Relaxed structures: amorphous Zr51Pb29Ti20 oxide

A learned potential made each cell by melting and quenching, and DFT then relaxed it at 0 K.

A cell of the glass, with its volume free (O63Pb11Ti7Zr19), relaxed in r2SCAN+rVV10:
100
Lattice="11.3856 0 0 0 11.3856 0 0 0 11.3856" pbc="T T T"
Pb 0.887 7.413 0.246
Zr 8.64 9.201 0.242
O 5.514 1.844 0.582
O 10.042 7.696 0.631
O 7.451 4.422 0.813
O 10.578 4.838 0.773
O 3.557 6.61 0.843
O 4.176 10.832 0.776
O 7.329 10.877 0.762
Zr 0.602 2.153 0.888
Zr 8.791 6.058 0.973
O 9.921 1.513 1.122
O 2.224 3.693 1.071
O 4.777 4.18 1.303
Zr 4.092 8.614 1.349
O 2.197 9.159 1.294
O 0.818 0.23 1.358
O 7.591 7.777 1.419
Ti 6.448 3.261 1.668
Zr 5.81 0.194 2.07
O 7.445 1.794 2.178
Zr 3.106 5.139 2.194
O 9.288 9.867 2.259
O 1.175 5.851 2.546
O 5.564 9.497 2.459
Zr 8.995 0.505 2.632
O 0.166 2.971 2.77
Ti 11.095 4.729 2.824
O 9.202 5.273 2.87
Zr 7.478 8.981 3.239
O 4.126 7.178 3.263
O 4.846 1.557 3.361
O 6.455 3.85 3.51
O 7.283 11.054 3.551
O 7.04 6.976 3.724
Pb 11.072 9.622 3.754
O 3.573 4.148 3.968
O 10.337 0.438 4.108
Ti 4.976 3.049 4.352
Zr 7.805 5.219 4.465
O 11.319 4.866 4.637
Ti 5.357 7.242 4.59
Pb 0.723 1.659 4.812
O 9.038 8.983 4.761
O 6.105 8.974 4.939
Pb 1.705 6.343 5.105
O 9.264 6.262 5.378
O 5.944 5.603 5.479
Pb 3.942 9.937 5.626
O 0.072 7.874 5.758
O 8.522 3.876 5.859
O 5.297 2.565 6.107
O 4.286 7.476 6.142
Ti 9.598 7.907 6.193
O 11.127 2.783 6.424
Zr 10.374 4.783 6.529
Pb 7.277 10.092 6.624
O 3.207 0.674 6.948
O 7.821 7.978 7.012
O 0.958 5.395 7.1
O 0.506 0.167 7.222
O 3.746 4.462 7.26
Zr 5.094 5.948 7.307
O 2.426 9.362 7.435
O 5.176 9.89 7.525
Zr 3.907 2.433 7.638
Pb 7.627 3.002 7.658
O 10.107 9.202 7.679
O 9.818 6.477 7.77
Ti 2.117 11.083 8.04
O 6.847 5.088 8.117
Pb 0.58 7.72 8.109
Zr 11.362 2.091 8.347
O 1.992 2.901 8.384
O 10.014 3.833 8.466
O 3.218 6.778 8.55
O 9.717 0.968 8.647
O 5.766 7.332 8.646
Zr 2.241 4.965 8.683
Zr 7.966 6.828 8.696
Zr 4.114 8.641 8.752
Zr 10.687 10.564 9.018
O 4.688 2.012 9.374
O 0.958 0.428 9.533
O 3.285 10.553 9.544
O 0.613 5.491 9.846
O 7.972 8.314 9.996
O 3.75 4.527 10.063
Ti 10.511 4.575 10.249
O 0.704 9.425 10.214
Pb 5.435 11.266 10.198
O 8.928 5.646 10.298
O 11.193 2.801 10.442
O 9.551 10.703 10.649
O 4.602 8.512 10.748
Pb 8.555 1.372 10.795
Pb 5.32 6.063 10.907
O 2.434 1.488 11.285
Zr 3.831 2.875 11.255
Zr 2.013 10.809 11.344

A cell of the glass, with its volume free (O63Pb11Ti7Zr19), relaxed in r2SCAN+rVV10:
100
Lattice="11.3648 0 0 0 11.3648 0 0 0 11.3648" pbc="T T T"
O 3.37 2.399 0.103
O 7.92 10.169 0.054
O 0.64 6.386 0.288
Ti 6.166 3.565 0.545
O 4.989 4.995 0.465
Ti 8.762 5.312 0.493
O 8.438 7.04 0.546
O 3.553 7.23 0.633
O 1.832 9.862 0.849
Pb 5.783 9.587 0.989
Zr 1.728 7.858 1.146
O 9.234 1.842 1.34
O 2.82 4.46 1.325
O 10.084 9.976 1.442
O 6.559 0.221 1.609
Zr 0.707 4.857 1.6
O 7.545 4.274 1.653
Zr 8.584 0.048 1.877
O 10.045 4.702 1.921
O 3.924 0.388 2.039
O 5.348 2.739 2.027
O 1.386 1.141 2.051
Zr 3.084 2.513 2.117
Zr 4.051 6.004 2.204
O 0.148 7.988 2.51
Zr 2.367 10.667 2.626
O 1.984 6.313 2.66
Zr 8.799 3.174 2.858
O 2.909 8.678 3.044
Zr 5.553 1.016 3.213
O 10.356 0.25 3.347
O 1.495 3.421 3.285
Zr 10.412 9.471 3.4
O 5.07 7.233 3.516
O 8.393 9.869 3.508
O 7.735 1.377 3.589
Ti 0.219 1.6 3.558
O 5.673 10.152 3.714
O 4.032 4.73 3.832
O 3.81 2.112 3.992
O 0.928 9.934 4.046
O 10.393 2.896 4.076
Zr 1.28 7.533 4.273
O 7.846 3.833 4.576
Zr 4.353 8.823 4.707
O 3.363 10.807 4.818
O 1.212 1.052 4.894
O 10.703 7.831 4.915
Zr 2.789 3.582 5.045
Pb 5.867 5.536 5.118
Zr 7.261 10.386 5.09
O 5.997 0.949 5.328
O 1.623 5.795 5.334
O 2.375 8.5 5.72
Zr 7.675 2.27 5.774
Pb 10.782 4.673 5.856
Zr 1.514 10.628 5.958
O 7.895 8.68 6.113
O 8.384 0.258 6.231
O 4.916 7.464 6.293
O 5.582 9.875 6.303
O 10.866 10.213 6.411
O 1.202 3.456 6.481
O 3.997 4.598 6.532
Zr 4.435 0.293 6.57
O 3.367 2.15 6.589
O 9.358 2.542 6.905
Pb 9.988 8.206 6.973
O 6.408 3.271 7.065
Pb 2.806 6.525 7.244
Zr 10.123 0.637 7.323
Ti 6.495 8.166 7.272
O 0.833 0.77 7.412
O 2.981 10.571 7.451
Ti 1.669 2.329 7.837
Ti 4.689 3.393 7.792
O 7.066 6.518 7.91
O 10.894 5.453 8.082
O 5.063 1.25 8.252
Pb 8.336 4.551 8.497
O 6.629 9.056 8.783
O 9.635 0.017 9.05
O 0.324 2.923 8.96
O 3.153 2.862 9.005
O 4.778 4.7 9.144
O 1.945 5.361 9.485
Pb 7.319 11.191 9.476
Ti 0.187 4.735 9.591
Pb 2.662 9.774 9.687
O 2.232 0.532 9.889
Zr 4.234 1.149 10.142
Pb 5.974 6.539 10.1
O 9.899 4.895 10.477
O 4.65 10.589 10.516
Zr 3.202 4.294 10.606
O 7.327 4.766 10.607
O 5.957 2.253 10.693
Pb 0.338 1.363 10.989
Pb 9.618 8.769 11.015
O 0.895 3.653 11.354

A cell of the glass, with its volume free (O64Pb10Ti8Zr19), relaxed in r2SCAN+rVV10:
101
Lattice="11.2268 0 0 0 11.2268 0 0 0 11.2268" pbc="T T T"
Ti 0.311 1.101 0.056
O 4.498 2.269 0.314
O 8.174 3.317 0.41
O 9.553 5.188 0.413
O 0.434 8.294 0.385
Pb 3.395 0.065 0.52
Ti 7.573 5.281 0.602
Zr 4.963 7.921 0.622
O 2.913 8.477 0.935
O 0.796 4.387 1.246
O 1.109 10.828 1.314
Zr 7.046 10.579 1.432
Pb 3.776 3.922 1.62
O 8.703 9.629 1.585
O 6.676 1.436 1.663
Zr 10.06 3.593 1.671
O 6.249 4.294 1.667
O 10.806 1.601 1.816
Ti 1.291 8.874 1.791
O 7.869 6.255 2.147
O 5.414 9.372 2.058
O 4.743 6.619 2.232
Ti 0.668 0.617 2.937
O 2.247 1.446 2.921
O 0.992 7.561 2.974
Ti 6.249 6.153 3.129
O 8.705 2.837 3.214
Zr 6.649 2.851 3.242
Pb 1.334 5.329 3.324
O 4.702 2.183 3.417
Pb 9.069 8.015 3.395
O 10.574 4.393 3.513
O 6.857 10.772 3.552
O 0.125 10.154 3.706
O 3.291 10.257 3.684
O 6.627 7.734 3.957
Zr 5.225 9.388 4.124
Ti 3.605 0.998 4.178
O 6.109 4.716 4.257
O 0.026 1.283 4.587
Zr 9.97 2.932 4.963
Pb 1.965 8.89 5.097
O 4.989 0.122 5.243
O 6.814 2.181 5.218
O 8.828 9.833 5.266
Ti 10.427 10.811 5.283
Zr 7.275 0.142 5.415
O 4.189 8.056 5.419
O 2.947 1.794 5.692
O 8.892 7.16 5.74
O 9.161 1.01 5.825
O 0.331 3.649 6.001
Pb 4.432 4.64 6.031
O 6.362 9.474 5.985
O 8.72 3.602 6.379
O 0.061 9.934 6.536
O 2.796 10.452 6.684
Zr 7.872 8.497 6.763
Zr 1.527 2.45 7.03
Zr 4.382 0.534 7.233
Zr 6.914 2.824 7.242
Pb 8.846 5.553 7.347
O 6.665 0.667 7.4
O 4.801 2.693 7.438
O 6.52 4.81 7.354
Zr 4.455 8.127 7.417
O 0.35 1.019 7.675
Pb 0.659 6.846 7.702
O 4.248 6.084 7.777
O 6.478 7.522 7.987
O 2.484 8.212 7.982
Zr 1.441 10.479 8.182
O 4.874 9.968 8.264
O 2.825 1.14 8.383
O 8.248 9.747 8.357
Pb 9.429 0.763 8.473
O 2.049 3.619 8.566
O 10.572 4.49 8.999
O 0.296 8.726 8.954
O 7.998 2.732 9.057
Zr 5.766 5.805 9.169
Zr 6.529 10.536 9.296
O 5.281 1.035 9.549
Zr 3.757 2.732 9.567
O 5.563 3.849 9.785
O 7.869 5.313 9.778
O 1.239 6.265 9.809
Ti 9.166 3.967 9.985
O 4.162 7.501 9.991
O 2.374 10.127 9.957
Zr 2.129 8.111 10.159
O 10.8 11.105 10.188
Zr 1.067 4.349 10.382
Pb 9.751 8.937 10.519
O 7.571 0.392 10.724
O 3.069 4.347 10.733
O 1.923 1.765 10.841
O 10.653 2.761 10.812
O 6.189 9.416 10.942
Zr 6.525 2.195 10.964
O 6.238 6.459 11.147

A cell of the glass, with its volume free (O63Pb11Ti7Zr19), relaxed in r2SCAN+rVV10:
100
Lattice="11.2784 0 0 0 11.2784 0 0 0 11.2784" pbc="T T T"
Ti 3.948 9.267 0.122
O 0.169 5.335 0.174
O 9.509 8.118 0.344
O 2.213 8.824 0.357
O 10.839 2.314 0.46
Zr 1.086 3.537 0.498
O 3.311 4.204 0.588
O 5.887 4.974 0.691
O 9.782 11.038 0.823
Pb 2.379 0.458 1.025
O 7.946 1.716 1.137
O 5.311 2.327 1.55
Ti 4.741 4.012 1.717
Pb 7.233 6.567 1.797
O 4.68 9.509 1.763
O 0.166 9.372 2.02
O 1.309 3.429 2.445
Ti 7.099 2.311 2.618
Pb 6.684 10.167 2.56
Zr 10.03 10.564 2.85
O 8.917 5.624 2.868
O 2.043 6.404 2.853
Pb 10.734 7.082 2.931
O 6.642 4.126 3.092
Pb 2.481 8.622 3.108
O 4.017 4.349 3.46
O 6.366 0.958 3.625
O 9.273 8.785 3.674
Zr 1.974 4.731 3.846
O 8.555 2.467 3.872
O 0.19 11.277 4.053
Zr 8.737 4.416 4.419
O 5.344 6.762 4.438
O 8.663 11.087 4.408
O 11.04 4.992 4.501
O 6.441 9.503 4.646
Zr 5.59 4.795 4.823
Pb 3.829 1.39 4.893
O 1.044 8.405 5.115
O 3.652 8.609 5.116
Pb 0.108 2.229 5.409
O 7.413 5.595 5.401
Zr 7.458 1.116 5.534
O 2.298 3.142 5.469
Ti 5.417 8.203 5.496
Zr 8.438 9.219 5.545
O 6.619 3.116 5.598
O 1.998 5.738 5.73
Zr 0.845 10.345 5.755
O 2.543 0.006 5.872
Ti 11.085 5.55 6.319
O 9.402 4.548 6.426
O 9.797 7.098 6.357
O 7.183 7.904 6.528
O 4.586 4.519 6.581
Zr 2.482 7.682 6.584
O 10.178 9.715 6.635
O 5.594 1.143 6.666
O 8.89 1.878 6.896
O 7.884 10.781 6.863
O 0.161 0.596 7.103
O 0.374 3.947 7.246
O 4.597 8.02 7.237
Zr 8.158 6.177 7.316
Zr 2.434 4.358 7.35
Zr 5.596 2.949 7.52
O 0.681 6.655 7.548
O 1.5 9.206 7.608
Zr 9.556 0.124 8
Zr 10.828 8.267 7.994
O 3.537 2.736 8.144
O 7.331 4.011 8.07
O 3.041 6.262 8.108
Zr 9.407 3.317 8.319
Pb 2.102 0.331 8.71
O 9.643 5.271 8.829
Zr 4.89 6.808 8.805
O 9.045 7.637 8.837
O 6.822 6.313 8.931
O 10.324 1.732 9.22
O 10.239 9.906 9.326
O 2.05 4.271 9.513
O 4.789 4.865 9.535
O 8.282 0.352 9.761
O 5.604 2.609 9.755
Ti 3.593 3.384 9.992
O 0.275 7.736 9.997
O 8.44 3.1 10.215
Zr 6.887 4.522 10.151
Pb 8.033 9.171 10.191
O 4.736 7.954 10.396
Zr 9.938 6.382 10.517
Pb 2.145 6.511 10.655
O 3.884 10.902 10.651
O 1.015 11.078 10.696
O 2.462 2.105 10.823
Pb 6.14 0.815 10.893
Ti 9.379 1.485 10.991
O 8.2 5.707 11.243
Zr 0.001 9.479 11.253

A cell of the glass, with its volume free (O65Pb11Ti8Zr19), relaxed in r2SCAN+rVV10:
103
Lattice="11.353 0 0 0 11.353 0 0 0 11.353" pbc="T T T"
O 5.123 2.208 0.299
O 4.464 4.871 0.294
O 9.858 4.899 0.278
O 4.142 11.132 0.303
Ti 0.375 5.488 0.533
O 1.156 11.047 0.56
O 10.602 1.982 0.779
O 2.231 8.819 0.927
Zr 0.033 9.132 0.895
O 2.565 2.305 1.031
O 11.155 7.15 0.998
Ti 0.921 1.356 1.235
Pb 6.093 9.653 1.192
Pb 8.351 5.982 1.54
O 4.615 7.897 1.488
O 7.127 3.989 1.755
O 9.501 9.098 1.846
Zr 4.191 1.222 1.963
O 0.627 4.85 2.127
O 6.177 0.687 2.29
Pb 3.097 5.051 2.671
Zr 2.849 8.823 2.814
O 0.693 9.193 2.892
O 0.7 1.104 2.967
O 3.768 10.785 2.977
O 4.549 2.726 3.303
Pb 9.98 2.408 3.399
O 7.117 9.628 3.396
Ti 8.873 9.63 3.428
O 9.008 0.11 3.497
O 5.289 5.583 3.467
Zr 6.326 3.883 3.627
Pb 11.288 6.865 3.649
Ti 7.146 0.487 3.796
O 2.274 7.042 3.781
O 4.41 8.5 4.249
O 7.478 2.191 4.294
O 2.258 3.595 4.449
O 7.823 5.031 4.408
Pb 0.381 10.719 4.661
Pb 6.032 7.062 4.926
O 2.363 9.683 4.976
O 10.48 4.318 5.056
O 9.347 9.029 5.138
Zr 4.332 10.431 5.078
Ti 3.796 2.815 5.244
O 6.173 11.276 5.255
O 3.633 1.005 5.427
O 11.046 1.738 5.564
O 5.398 3.689 5.667
O 0.635 7.716 5.714
Zr 0.776 3.487 5.781
Zr 2.757 7.778 5.864
Zr 8.635 4.662 6.149
O 4.109 6.267 6.21
O 9.409 6.363 6.833
O 4.252 9.171 6.763
O 8.42 0.16 6.895
O 8.633 2.772 6.919
O 3.21 3.344 6.898
O 0.795 5.119 7.001
Zr 8.888 9.583 6.988
Pb 6.669 1.567 7.07
O 6.889 5.103 7.298
Zr 10.061 1.404 7.412
Zr 11.237 6.977 7.382
Zr 4.801 4.831 7.541
O 10.72 10.77 7.507
Pb 2.327 0.939 7.716
O 7.137 8.819 7.729
O 0.636 2.592 7.777
O 2.019 7.546 7.828
O 10.158 8.511 8.269
Zr 5.221 8.748 8.565
Ti 0.625 4.296 8.708
O 10.188 4.146 8.792
O 5.235 6.655 8.756
Pb 7.749 6.627 8.876
O 2.741 5.062 9.009
Ti 11.196 9.894 9.21
O 4.173 10.515 9.168
O 1.4 10.91 9.286
O 6.707 0.522 9.404
O 9.876 1.356 9.434
O 5.142 3.718 9.372
O 0.305 6.196 9.353
O 3.191 1.925 9.565
Ti 2.041 6.85 9.592
O 3.519 8.095 10.015
Zr 4.898 0.889 10.057
O 0.915 8.626 10.173
O 6.095 8.485 10.447
O 0.877 3.747 10.54
O 7.975 2.894 10.625
Zr 9.943 3.153 10.571
Zr 3.135 3.725 10.586
Zr 2.638 9.969 10.618
O 10.186 10.104 10.665
Pb 8.437 0.383 10.941
O 6.81 5.894 11.131
Zr 4.905 6.91 11.145
Zr 6.329 3.862 11.191
O 2.174 5.983 11.32
